Relaxed crystal structures

BiSnSe3 (P21/m), relaxed in r2SCAN+rVV10:
{"group": "P2_1/m", "cell": {"a": 7.116, "b": 4.064, "c": 9.596, "beta": 91.4}, "sites": [["Sn", "2e", 0.0823, 0.25, 0.1911], ["Bi", "2e", 0.4152, 0.25, 0.8009], ["Se", "2e", 0.0622, 0.25, 0.6504], ["Se", "2e", 0.4051, 0.25, 0.3532], ["Se", "2e", 0.7527, 0.25, -0.0021]]}

SnTaS3 (P-1), relaxed in r2SCAN+rVV10:
{"group": "P-1", "cell": {"a": 6.511, "b": 5.805, "c": 23.8, "alpha": 92.59, "beta": 81.44, "gamma": 89.83}, "sites": [["Ta", "2i", 0.9301, 0.0377, 0.1291], ["Ta", "2i", 0.4299, 0.0377, 0.1292], ["Ta", "2i", 0.1787, 0.5219, 0.1293], ["Ta", "2i", 0.679, 0.522, 0.1288], ["S", "2i", 0.966, 0.3498, 0.0621], ["S", "2i", 0.4653, 0.3499, 0.0621], ["S", "2i", 0.2154, 0.847, 0.0642], ["S", "2i", 0.7153, 0.8474, 0.0641], ["S", "2i", 0.891, 0.3759, 0.1966], ["S", "2i", 0.3919, 0.3754, 0.1967], ["S", "2i", 0.1454, 0.8728, 0.1949], ["S", "2i", 0.6453, 0.8716, 0.1948], ["Sn", "2i", 1.0228, 0.1391, 0.3184], ["Sn", "2i", 0.5164, 0.6642, 0.32], ["S", "2i", 0.4147, 0.1013, 0.3391], ["S", "2i", 0.9183, 0.7057, 0.335], ["Sn", "2i", 0.4519, 0.1872, 0.4449], ["Sn", "2i", 0.9462, 0.6682, 0.4401], ["S", "2i", 0.8643, 0.2242, 0.4264], ["S", "2i", 0.3636, 0.619, 0.4293]]}

SnNbS3 (P-1), relaxed in r2SCAN+rVV10:
{"group": "P-1", "cell": {"a": 6.532, "b": 5.837, "c": 23.699, "alpha": 92.62, "beta": 81.75, "gamma": 89.85}, "sites": [["Nb", "2i", 0.9332, 0.0314, 0.1291], ["Nb", "2i", 0.4331, 0.0313, 0.1292], ["Nb", "2i", 0.1819, 0.5288, 0.1291], ["Nb", "2i", 0.6818, 0.5288, 0.1288], ["S", "2i", 0.9672, 0.3482, 0.0625], ["S", "2i", 0.4663, 0.3478, 0.0625], ["S", "2i", 0.2177, 0.8482, 0.0628], ["S", "2i", 0.7176, 0.8487, 0.0628], ["S", "2i", 0.8959, 0.3747, 0.196], ["S", "2i", 0.3966, 0.3738, 0.1962], ["S", "2i", 0.1495, 0.8745, 0.1963], ["S", "2i", 0.6494, 0.8731, 0.1964], ["Sn", "2i", 0.019, 0.1395, 0.3176], ["Sn", "2i", 0.5113, 0.6662, 0.3198], ["S", "2i", 0.4079, 0.0996, 0.3395], ["S", "2i", 0.9112, 0.7106, 0.3351], ["Sn", "2i", 0.4501, 0.1897, 0.4453], ["Sn", "2i", 0.9439, 0.6685, 0.4401], ["S", "2i", 0.8595, 0.2301, 0.4258], ["S", "2i", 0.359, 0.6171, 0.4293]]}

SnTa3S6 (P6322), relaxed in r2SCAN+rVV10:
{"group": "P6_322", "cell": {"a": 5.767, "c": 14.458}, "sites": [["Sn", "2c", "1/3", "2/3", 0.25], ["Ta", "2a", 0, 0, 0], ["Ta", "4f", "1/3", "2/3", 0.9993], ["S", "12i", 0.333, 0.0019, 0.3924]]}

SnTaS3 (P1), relaxed in r2SCAN+rVV10:
{"group": "P1", "cell": {"a": 5.743, "b": 8.819, "c": 32.772, "alpha": 90.17, "beta": 93.14, "gamma": 108.94}, "sites": [["Sn", "1a", 0, 0, 0], ["Sn", "1a", 0.0201, 0.2887, 0.548], ["Sn", "1a", 0.1555, 0.6128, 0.4558], ["Sn", "1a", 0.1761, 0.3273, 0.9076], ["Sn", "1a", 0.2695, 0.6505, 0.8158], ["Sn", "1a", 0.3183, 0.6638, 0.011], ["Sn", "1a", 0.3485, 0.9566, 0.543], ["Sn", "1a", 0.4925, 0.2848, 0.456], ["Sn", "1a", 0.5147, 0.9932, 0.907], ["Sn", "1a", 0.6043, 0.3247, 0.8137], ["Sn", "1a", 0.6633, 0.3288, 0.0033], ["Sn", "1a", 0.6879, 0.6254, 0.5479], ["Sn", "1a", 0.821, 0.9491, 0.454], ["Sn", "1a", 0.8472, 0.6617, 0.9081], ["Sn", "1a", 0.9125, 0.9859, 0.8013], ["Ta", "1a", 0.0456, 0.7018, 0.1345], ["Ta", "1a", 0.0766, 0.3693, 0.6828], ["Ta", "1a", 0.1094, 0.7176, 0.3187], ["Ta", "1a", 0.2457, 0.0985, 0.1339], ["Ta", "1a", 0.2741, 0.769, 0.6814], ["Ta", "1a", 0.3115, 0.1168, 0.3187], ["Ta", "1a", 0.4526, 0.5024, 0.1342], ["Ta", "1a", 0.4745, 0.1696, 0.6814], ["Ta", "1a", 0.5152, 0.5197, 0.3191], ["Ta", "1a", 0.6514, 0.9007, 0.1342], ["Ta", "1a", 0.678, 0.5706, 0.6828], ["Ta", "1a", 0.7129, 0.9161, 0.3184], ["Ta", "1a", 0.8496, 0.3023, 0.1341], ["Ta", "1a", 0.8755, 0.9691, 0.6802], ["Ta", "1a", 0.9114, 0.3172, 0.3191], ["S", "1a", 0.0263, 0.2845, 0.4675], ["S", "1a", 0.0284, 0.574, 0.7299], ["S", "1a", 0.0295, 0.9139, 0.2713], ["S", "1a", 0.0621, 0.9217, 0.3663], ["S", "1a", 0.1007, 0.5006, 0.0863], ["S", "1a", 0.1339, 0.5057, 0.181], ["S", "1a", 0.1516, 0.3165, 0.8269], ["S", "1a", 0.1963, 0.9654, 0.6336], ["S", "1a", 0.2141, 0.3411, 0.9888], ["S", "1a", 0.2191, 0.6304, 0.5369], ["S", "1a", 0.2245, 0.9735, 0.7282], ["S", "1a", 0.2297, 0.3144, 0.272], ["S", "1a", 0.2641, 0.3224, 0.3665], ["S", "1a", 0.2974, 0.8941, 0.0862], ["S", "1a", 0.3308, 0.6609, 0.9057], ["S", "1a", 0.3335, 0.9056, 0.1812], ["S", "1a", 0.3492, 0.9504, 0.4641], ["S", "1a", 0.3929, 0.3683, 0.6353], ["S", "1a", 0.4265, 0.7122, 0.2715], ["S", "1a", 0.4287, 0.3735, 0.7299], ["S", "1a", 0.4612, 0.7226, 0.3666], ["S", "1a", 0.483, 0.9885, 0.8265], ["S", "1a", 0.4972, 0.2958, 0.0864], ["S", "1a", 0.5309, 0.3034, 0.1807], ["S", "1a", 0.5384, 0.9979, 0.9876], ["S", "1a", 0.5454, 0.2817, 0.5371], ["S", "1a", 0.5912, 0.7632, 0.6343], ["S", "1a", 0.6269, 0.7768, 0.7293], ["S", "1a", 0.6286, 0.113, 0.2716], ["S", "1a", 0.6615, 0.1197, 0.3667], ["S", "1a", 0.6679, 0.3272, 0.9077], ["S", "1a", 0.6905, 0.6154, 0.4674], ["S", "1a", 0.6985, 0.6978, 0.0864], ["S", "1a", 0.731, 0.7054, 0.1817], ["S", "1a", 0.7938, 0.1677, 0.6344], ["S", "1a", 0.819, 0.6561, 0.8274], ["S", "1a", 0.8242, 0.1706, 0.7292], ["S", "1a", 0.8281, 0.5117, 0.2716], ["S", "1a", 0.863, 0.5205, 0.3669], ["S", "1a", 0.8729, 0.6663, 0.9887], ["S", "1a", 0.8784, 0.9561, 0.536], ["S", "1a", 0.8972, 0.0979, 0.0861], ["S", "1a", 0.9327, 0.1069, 0.1811], ["S", "1a", 0.99, 0.5628, 0.6352], ["S", "1a", 0.9992, 0.9945, 0.9105]]}

SnTaS3 (P-1), relaxed in r2SCAN+rVV10:
{"group": "P-1", "cell": {"a": 6.533, "b": 8.827, "c": 23.488, "alpha": 91.3, "beta": 95.23, "gamma": 79.84}, "sites": [["Ta", "2i", 0.0446, 1.0061, 0.1302], ["Ta", "2i", 0.5434, 1.0046, 0.1306], ["Ta", "2i", 0.2096, 0.339, 0.1297], ["Ta", "2i", 0.7122, 0.3385, 0.1298], ["Ta", "2i", 0.3762, 0.6729, 0.1305], ["Ta", "2i", 0.8761, 0.6719, 0.1302], ["S", "2i", 0.9673, 0.2253, 0.063], ["S", "2i", 0.4681, 0.225, 0.0639], ["S", "2i", 0.1339, 0.5597, 0.0638], ["S", "2i", 0.6324, 0.5594, 0.0636], ["S", "2i", 0.3003, 0.8924, 0.0638], ["S", "2i", 0.8006, 0.8927, 0.0642], ["S", "2i", 1.0112, 0.2292, 0.1971], ["S", "2i", 0.5115, 0.2284, 0.1967], ["S", "2i", 0.1761, 0.5611, 0.197], ["S", "2i", 0.6757, 0.5603, 0.197], ["S", "2i", 0.3428, 0.895, 0.1982], ["S", "2i", 0.8444, 0.895, 0.1974], ["Sn", "2i", 0.1203, 0.0272, 0.3223], ["Sn", "2i", 0.4501, 0.3649, 0.3228], ["Sn", "2i", 0.7836, 0.7006, 0.3231], ["S", "2i", 0.5164, 0.0664, 0.3434], ["S", "2i", 0.8478, 0.4005, 0.3405], ["S", "2i", 0.1844, 0.7305, 0.3428], ["Sn", "2i", 0.6602, 0.0281, 0.4495], ["Sn", "2i", 0.9868, 0.3641, 0.4473], ["Sn", "2i", 0.3273, 0.6948, 0.4496], ["S", "2i", 0.0411, 0.0676, 0.4317], ["S", "2i", 0.3761, 0.3997, 0.4329], ["S", "2i", 0.7124, 0.7333, 0.4327]]}

SnTaS3 (P1), relaxed in r2SCAN+rVV10:
{"group": "P1", "cell": {"a": 6.517, "b": 8.808, "c": 12.025, "alpha": 89.12, "beta": 85.42, "gamma": 79.6}, "sites": [["Sn", "1a", 0, 0, 0], ["Sn", "1a", 0.1283, 0.6682, 0.2394], ["Sn", "1a", 0.3298, 0.333, 0.0021], ["Sn", "1a", 0.4656, 0.9958, 0.2406], ["Sn", "1a", 0.6659, 0.6631, 0.9991], ["Sn", "1a", 0.7962, 0.3315, 0.2407], ["Ta", "1a", 0.0375, 0.307, 0.6213], ["Ta", "1a", 0.203, 0.6398, 0.6207], ["Ta", "1a", 0.373, 0.9735, 0.6199], ["Ta", "1a", 0.5361, 0.3071, 0.6212], ["Ta", "1a", 0.7035, 0.6411, 0.6197], ["Ta", "1a", 0.8707, 0.9732, 0.6186], ["S", "1a", 0.0007, 0.528, 0.4902], ["S", "1a", 0.0565, 0.6984, 0.0298], ["S", "1a", 0.1311, 0.8622, 0.7494], ["S", "1a", 0.1704, 0.8615, 0.4891], ["S", "1a", 0.1939, 0.3659, 0.2124], ["S", "1a", 0.2958, 0.194, 0.7515], ["S", "1a", 0.3349, 0.1964, 0.4902], ["S", "1a", 0.3912, 0.0321, 0.0296], ["S", "1a", 0.4637, 0.5287, 0.7513], ["S", "1a", 0.5006, 0.5279, 0.4903], ["S", "1a", 0.5307, 0.6956, 0.2098], ["S", "1a", 0.6315, 0.8623, 0.7502], ["S", "1a", 0.6684, 0.8618, 0.4873], ["S", "1a", 0.7219, 0.3629, 0.0296], ["S", "1a", 0.7967, 0.1936, 0.7505], ["S", "1a", 0.836, 0.1963, 0.4906], ["S", "1a", 0.8653, 0.031, 0.2109], ["S", "1a", 0.961, 0.529, 0.7521]]}

SnTaS3 (P1), relaxed in r2SCAN+rVV10:
{"group": "P1", "cell": {"a": 6.533, "b": 8.826, "c": 23.565, "alpha": 91.46, "beta": 95.84, "gamma": 79.83}, "sites": [["Ta", "1a", 0.0446, 0.0061, 0.1302], ["Ta", "1a", 0.5441, 0.0046, 0.1306], ["Ta", "1a", 0.2094, 0.3391, 0.1301], ["Ta", "1a", 0.7119, 0.3386, 0.13], ["Ta", "1a", 0.3763, 0.6724, 0.1309], ["Ta", "1a", 0.8761, 0.6718, 0.1305], ["Ta", "1a", 0.8931, 0.2187, 0.8684], ["Ta", "1a", 0.3935, 0.2179, 0.8686], ["Ta", "1a", 0.7245, 0.8852, 0.8678], ["Ta", "1a", 0.2251, 0.8856, 0.868], ["Ta", "1a", 0.5601, 0.5526, 0.8685], ["Ta", "1a", 0.0575, 0.5523, 0.8687], ["S", "1a", 0.9646, 0.2254, 0.0633], ["S", "1a", 0.4652, 0.225, 0.0642], ["S", "1a", 0.1313, 0.5595, 0.0642], ["S", "1a", 0.6297, 0.5594, 0.064], ["S", "1a", 0.2982, 0.8918, 0.0641], ["S", "1a", 0.7985, 0.892, 0.0643], ["S", "1a", 0.0273, 0.7758, 0.9345], ["S", "1a", 0.5268, 0.7754, 0.9346], ["S", "1a", 0.861, 0.4412, 0.9353], ["S", "1a", 0.3617, 0.4414, 0.9347], ["S", "1a", 0.6956, 0.1075, 0.9345], ["S", "1a", 0.1948, 0.1077, 0.9348], ["S", "1a", 0.0133, 0.2291, 0.1971], ["S", "1a", 0.5139, 0.2283, 0.1966], ["S", "1a", 0.1785, 0.5613, 0.1974], ["S", "1a", 0.6782, 0.5606, 0.1973], ["S", "1a", 0.3461, 0.8953, 0.198], ["S", "1a", 0.8477, 0.8955, 0.1974], ["S", "1a", 0.9789, 0.7713, 0.8014], ["S", "1a", 0.4782, 0.7719, 0.8009], ["S", "1a", 0.8134, 0.4384, 0.8018], ["S", "1a", 0.3133, 0.4393, 0.8024], ["S", "1a", 0.6475, 0.1061, 0.8012], ["S", "1a", 0.1472, 0.1061, 0.8012], ["Sn", "1a", 0.1644, 0.0284, 0.3223], ["Sn", "1a", 0.4962, 0.3678, 0.3226], ["Sn", "1a", 0.83, 0.6999, 0.323], ["Sn", "1a", 0.9369, 0.9737, 0.6765], ["Sn", "1a", 0.6087, 0.6414, 0.6769], ["Sn", "1a", 0.277, 0.2997, 0.6758], ["S", "1a", 0.5611, 0.0682, 0.3418], ["S", "1a", 0.8963, 0.4005, 0.3401], ["S", "1a", 0.2304, 0.7318, 0.3438], ["S", "1a", 0.5396, 0.9374, 0.6547], ["S", "1a", 0.2131, 0.6009, 0.6584], ["S", "1a", 0.8734, 0.2711, 0.6582], ["Sn", "1a", 0.7055, 0.0313, 0.4479], ["Sn", "1a", 1.0391, 0.3657, 0.4471], ["Sn", "1a", 0.3803, 0.6947, 0.4499], ["Sn", "1a", 0.3893, 0.9754, 0.5486], ["Sn", "1a", 0.0684, 0.6378, 0.5521], ["Sn", "1a", 0.731, 0.3052, 0.5513], ["S", "1a", 0.0893, 0.069, 0.4316], ["S", "1a", 0.4298, 0.4006, 0.4326], ["S", "1a", 0.7603, 0.7351, 0.432], ["S", "1a", 1.0113, 0.934, 0.5676], ["S", "1a", 0.6833, 0.6013, 0.5676], ["S", "1a", 0.3404, 0.2698, 0.5658]]}
